Relaxed structures: Fm-3m MgO(100) on F-43m GaSb(100)

4 cells of MgO(100) on 2 of GaSb(100), with [01-1] along [001]; the film is strained by +3.2% and +3.2% in the plane and −1.5% along its normal. The learned potential PET-MAD placed the film on the substrate, for up to three pairs of terminations. DFT then relaxed up to 6 Å on each side of the interface, with the rest of the substrate held and the rest of the film rigid, and the same atoms of each slab alone.

The interface (16 Ga, 36 Mg, 36 O and 16 Sb atoms), relaxed in r2SCAN+rVV10:
104
Lattice="4.3202 4.3202 0 -4.3202 4.3202 0 0 0 56" pbc="T T F"
Ga -4.312 4.32 7.402
Sb -1.821 4.32 7.517
Sb 1.836 4.323 7.521
Ga -2.161 2.16 9.127
Ga 2.159 2.159 9.124
Sb 0 2.151 10.698
Sb -0.001 6.491 10.698
Ga 0 0 12.217
Ga 0 4.32 12.217
Sb -2.16 4.32 13.744
Sb 2.16 4.32 13.744
Ga -2.16 2.16 15.272
Ga 2.16 2.16 15.272
Sb 0 2.16 16.799
Sb 0 6.48 16.799
Ga 0 0 18.327
Ga 0 4.32 18.327
Sb -2.16 4.32 19.854
Sb 2.16 4.32 19.854
Ga -2.16 2.16 21.381
Ga 2.16 2.16 21.381
Sb 0 2.16 22.909
Sb 0 6.48 22.909
Ga 0 0 24.436
Ga 0 4.32 24.436
Sb -2.151 4.315 25.954
Sb 2.151 4.315 25.954
Ga -2.159 6.474 27.479
Ga 2.16 6.474 27.479
Sb 0 1.863 29.041
Sb 0 6.754 29.044
Ga 0.002 4.307 29.852
O 0.001 4.303 31.863
Mg 0.001 2.066 32.061
Mg -2.251 4.301 32.131
Mg 2.253 4.301 32.131
O -2.159 6.461 32.132
Mg 0.002 6.537 32.062
O 2.162 6.461 32.132
O 0.001 8.622 32.202
O 0.001 2.17 34.17
O -2.131 4.301 34.178
Mg 0.001 4.301 34.183
O 2.133 4.301 34.178
O 0.001 6.432 34.171
Mg -2.159 6.461 34.164
Mg 2.162 6.461 34.164
Mg 0.001 8.621 34.203
Mg 0.001 2.148 36.237
Mg -2.152 4.301 36.241
O 0.001 4.301 36.249
Mg 2.154 4.301 36.241
O -2.159 6.461 36.241
Mg 0.001 6.454 36.237
O 2.161 6.461 36.241
O 0.001 8.621 36.238
O 0.001 2.141 38.304
O -2.159 4.301 38.304
Mg 0.001 4.301 38.304
O 2.161 4.301 38.304
Mg -2.159 6.461 38.304
O 0.001 6.461 38.304
Mg 2.161 6.461 38.304
Mg 0.001 8.621 38.304
Mg 0.001 2.141 40.365
Mg -2.159 4.301 40.365
O 0.001 4.301 40.365
Mg 2.161 4.301 40.365
O -2.159 6.461 40.365
Mg 0.001 6.461 40.365
O 2.161 6.461 40.365
O 0.001 8.621 40.365
O 0.001 2.141 42.427
O -2.159 4.301 42.427
Mg 0.001 4.301 42.427
O 2.161 4.301 42.427
Mg -2.159 6.461 42.427
O 0.001 6.461 42.427
Mg 2.161 6.461 42.427
Mg 0.001 8.621 42.427
Mg -0.001 2.139 44.491
Mg -2.162 4.3 44.491
O 0 4.299 44.476
Mg 2.159 4.3 44.491
O -2.16 6.459 44.476
Mg -0.001 6.46 44.491
O 2.16 6.459 44.476
O 0 8.619 44.476
O -0.001 2.138 46.536
O -2.161 4.298 46.536
O 2.159 4.298 46.536
O -0.001 6.458 46.536
Mg 0.002 4.3 46.554
Mg -2.158 6.46 46.554
Mg 2.162 6.46 46.554
Mg 0.002 8.62 46.554
Mg 0.002 2.138 48.607
Mg -2.159 4.298 48.607
O 0.001 4.298 48.63
Mg 2.162 4.298 48.607
O -2.159 6.458 48.63
Mg 0.002 6.458 48.607
O 2.161 6.458 48.63
O 0.001 8.618 48.63

The strained slab of Fm-3m MgO(100) alone (36 Mg and 36 O atoms), relaxed in r2SCAN+rVV10:
72
Lattice="4.3202 4.3202 0 -4.3202 4.3202 0 0 0 30.24" pbc="T T F"
O 0.002 4.299 6.843
O -2.158 6.459 6.843
O 2.162 6.459 6.843
O 0.002 8.619 6.843
Mg 0.002 2.138 6.887
Mg -2.158 4.298 6.887
Mg 2.162 4.298 6.887
Mg 0.002 6.458 6.887
O 0.002 2.139 8.935
O -2.158 4.299 8.935
Mg 0.002 4.298 8.927
O 2.162 4.299 8.935
Mg -2.158 6.459 8.927
O 0.002 6.459 8.935
Mg 2.162 6.459 8.927
Mg 0.002 8.619 8.927
Mg 0.002 2.139 10.996
Mg -2.158 4.299 10.996
O 0.002 4.299 10.995
Mg 2.162 4.299 10.996
O -2.158 6.459 10.995
Mg 0.002 6.459 10.996
O 2.162 6.459 10.995
O 0.002 8.619 10.995
O 0.002 2.139 13.059
O -2.158 4.299 13.059
Mg 0.002 4.299 13.059
O 2.162 4.299 13.059
Mg -2.158 6.459 13.059
O 0.002 6.459 13.059
Mg 2.162 6.459 13.059
Mg 0.002 8.619 13.059
Mg 0.002 2.139 15.12
Mg -2.158 4.299 15.12
O 0.002 4.299 15.12
Mg 2.162 4.299 15.12
O -2.158 6.459 15.12
Mg 0.002 6.459 15.12
O 2.162 6.459 15.12
O 0.002 8.619 15.12
O 0.002 2.139 17.181
O -2.158 4.299 17.181
Mg 0.002 4.299 17.181
O 2.162 4.299 17.181
Mg -2.158 6.459 17.181
O 0.002 6.459 17.181
Mg 2.162 6.459 17.181
Mg 0.002 8.619 17.181
Mg -0.001 2.137 19.245
Mg -2.161 4.297 19.245
O 0 4.297 19.231
Mg 2.159 4.297 19.245
O -2.16 6.457 19.231
Mg -0.001 6.457 19.245
O 2.16 6.457 19.231
O 0 8.617 19.231
O -0.001 2.136 21.291
O -2.161 4.296 21.291
Mg 0.002 4.298 21.309
O 2.16 4.296 21.291
Mg -2.158 6.458 21.309
O -0.001 6.456 21.291
Mg 2.163 6.458 21.309
Mg 0.002 8.618 21.309
Mg 0.002 2.136 23.361
Mg -2.158 4.296 23.361
O 0.001 4.296 23.385
Mg 2.162 4.296 23.361
O -2.159 6.456 23.385
Mg 0.002 6.456 23.361
O 2.161 6.456 23.385
O 0.001 8.616 23.385

The interface (16 Ga, 36 Mg, 36 O and 16 Sb atoms), relaxed in r2SCAN+rVV10:
104
Lattice="4.3202 4.3202 0 -4.3202 4.3202 0 0 0 60.48" pbc="T T F"
Sb 2.071 4.321 7.897
Ga 2.164 2.728 9.882
Ga 2.168 5.904 9.885
Sb 0.003 2.159 11.306
Sb 0.004 6.491 11.302
Ga -0.023 4.326 12.847
Ga -4.298 4.324 12.858
Sb -2.16 4.32 14.387
Sb 2.16 4.32 14.387
Ga -2.16 2.16 15.914
Ga 2.16 2.16 15.914
Sb 0 2.16 17.441
Sb 0 6.48 17.441
Ga 0 0 18.969
Ga 0 4.32 18.969
Sb -2.16 4.32 20.496
Sb 2.16 4.32 20.496
Ga -2.16 2.16 22.024
Ga 2.16 2.16 22.024
Sb 0 2.16 23.551
Sb 0 6.48 23.551
Ga 0 0 25.078
Ga 0 4.32 25.078
Sb -2.16 4.32 26.606
Sb 2.16 4.32 26.606
Ga -2.148 2.149 28.128
Ga -2.146 6.492 28.128
Sb 0.02 2.149 29.672
Sb 0.019 6.496 29.674
Ga -3.661 4.324 31.097
Ga -0.507 4.322 31.076
Sb -2.05 4.318 33.072
Mg -0.624 2.141 36.099
O 1.535 2.149 36.084
Mg -2.797 4.303 36.123
O -0.619 4.303 36.062
Mg 1.545 4.303 36.111
O 3.698 4.303 36.068
Mg -0.624 6.465 36.099
O 1.536 6.457 36.084
O -0.621 2.144 38.159
Mg 1.54 2.145 38.153
O -2.78 4.303 38.164
Mg -0.619 4.303 38.152
O 1.54 4.303 38.163
Mg 3.698 4.303 38.153
O -0.621 6.462 38.159
Mg 1.54 6.461 38.153
Mg -0.619 2.143 40.22
O 1.541 2.143 40.222
Mg -2.779 4.303 40.222
O -0.619 4.303 40.222
Mg 1.541 4.303 40.222
O 3.702 4.303 40.221
Mg -0.619 6.463 40.22
O 1.541 6.463 40.222
O -0.619 2.143 42.285
Mg 1.542 2.143 42.285
O -2.779 4.303 42.285
Mg -0.619 4.303 42.285
O 1.541 4.303 42.285
Mg 3.702 4.303 42.285
O -0.619 6.463 42.285
Mg 1.541 6.463 42.285
Mg -0.619 2.143 44.346
O 1.542 2.143 44.346
Mg -2.779 4.303 44.346
O -0.619 4.303 44.346
Mg 1.541 4.303 44.346
O 3.702 4.303 44.346
Mg -0.619 6.463 44.346
O 1.541 6.463 44.346
O -0.619 2.143 46.407
Mg 1.542 2.143 46.407
O -2.779 4.303 46.407
Mg -0.619 4.303 46.407
O 1.541 4.303 46.407
Mg 3.702 4.303 46.407
O -0.619 6.463 46.407
Mg 1.541 6.463 46.407
Mg -0.622 2.142 48.472
O 1.54 2.141 48.457
Mg -2.782 4.302 48.472
O -0.62 4.301 48.457
Mg 1.539 4.302 48.472
O 3.7 4.301 48.457
Mg -0.622 6.462 48.472
O 1.54 6.462 48.457
O -0.621 2.141 50.517
Mg 1.542 2.142 50.535
O -2.781 4.301 50.517
Mg -0.618 4.302 50.535
O 1.539 4.301 50.517
Mg 3.702 4.302 50.535
O -0.621 6.461 50.517
Mg 1.542 6.462 50.535
Mg -0.618 2.14 52.587
O 1.541 2.14 52.611
Mg -2.779 4.3 52.587
O -0.619 4.3 52.611
Mg 1.542 4.3 52.587
O 3.701 4.3 52.611
Mg -0.618 6.46 52.587
O 1.541 6.46 52.611
